Relaxed structures: In0.1875Ga0.8125Sb/In0.25Al0.75As0.3125Sb0.6875 on GaSb(001)

Each layer is strained to the substrate's lattice, and an alloy is one quasirandom cell.

A superlattice of the two layers (Al17As6Ga20In11Sb42), relaxed in r2SCAN:
96
Lattice="8.6394 0 0 0 8.6394 0 0 0 37.058" pbc="T T T"
Ga 4.288 0.026 0.845
Ga 8.628 4.317 0.837
In 0.006 0.006 0.858
Ga 4.317 4.305 0.859
Sb 6.363 0.011 2.44
Sb 2.165 4.314 2.38
Sb 6.461 4.313 2.378
Sb 2.253 0.009 2.481
Ga 6.417 2.176 3.938
Ga 2.206 6.456 3.938
Ga 6.413 6.466 3.923
Ga 2.2 2.186 3.952
Sb 8.626 6.481 5.346
Sb 8.626 2.161 5.362
Sb 4.315 6.466 5.544
Sb 4.314 2.175 5.55
Ga 4.318 -0.001 7.081
Ga 4.319 4.322 7.079
In 8.631 4.325 7.081
In 8.633 8.636 7.079
Sb 2.259 4.321 8.69
Sb 6.373 4.321 8.697
Sb 2.244 8.638 8.709
Sb 6.388 8.638 8.716
Ga 2.211 2.172 10.216
Ga 6.426 2.174 10.222
Ga 2.212 6.467 10.217
Ga 6.425 6.466 10.223
Sb 0.001 2.245 11.664
Sb 0.001 6.394 11.662
Sb 4.318 2.154 11.808
Sb 4.317 6.485 11.81
Ga 4.324 0 13.338
Ga 0.008 4.321 13.288
Ga 4.316 4.32 13.31
In 8.635 8.637 13.292
Sb 2.171 4.321 14.839
Sb 6.474 4.322 14.816
Sb 2.239 8.637 14.921
Sb 6.403 8.637 14.936
Ga 2.198 2.175 16.395
Ga 6.45 2.197 16.386
Ga 6.451 6.443 16.398
Ga 2.199 6.463 16.402
Sb 0.001 2.226 17.849
Sb 0.005 6.413 17.866
Sb 4.329 2.166 17.968
Sb 4.327 6.472 17.981
Al 4.4 0.006 19.54
In 8.583 0.007 19.522
Al 0.029 4.311 19.457
Al 4.309 4.312 19.512
As 6.395 0.005 20.979
Sb 6.505 4.311 20.973
Sb 2.246 0.018 21.111
Sb 2.152 4.3 21.067
In 6.472 2.054 22.622
Al 2.155 6.473 22.59
In 6.483 6.581 22.598
Al 2.171 2.165 22.663
Sb 0.107 6.518 24.244
Sb 4.214 6.508 24.206
Sb 0.087 2.116 24.286
Sb 4.24 2.127 24.298
Al 4.295 4.358 25.713
Al 0.045 4.333 25.753
Al 4.182 8.593 25.834
Al 0.166 8.62 25.871
Sb 6.463 4.436 27.201
Sb 6.478 8.526 27.202
Sb 2.2 4.327 27.322
As 2.195 8.607 27.336
Al 2.284 2.037 28.724
In 6.367 2.16 28.777
Al 2.188 6.575 28.794
Al 6.466 6.484 28.872
As 0.03 6.45 30.107
Sb 0.112 2.21 30.206
As 4.299 6.525 30.189
As 4.2 2.109 30.282
Al 4.249 4.341 31.471
Al 0.079 4.467 31.574
Al 4.347 8.614 31.634
In 8.593 8.534 31.74
Sb 6.45 4.342 32.92
As 6.34 8.615 33.083
Sb 2.204 4.371 33.172
Sb 2.267 8.609 33.311
In 6.434 2.119 34.609
Al 2.179 2.208 34.735
In 6.395 6.515 34.66
Al 2.206 6.447 34.818
Sb 0.038 2.239 36.269
Sb 0.025 6.403 36.288
Sb 4.258 2.175 36.365
Sb 4.262 6.477 36.443
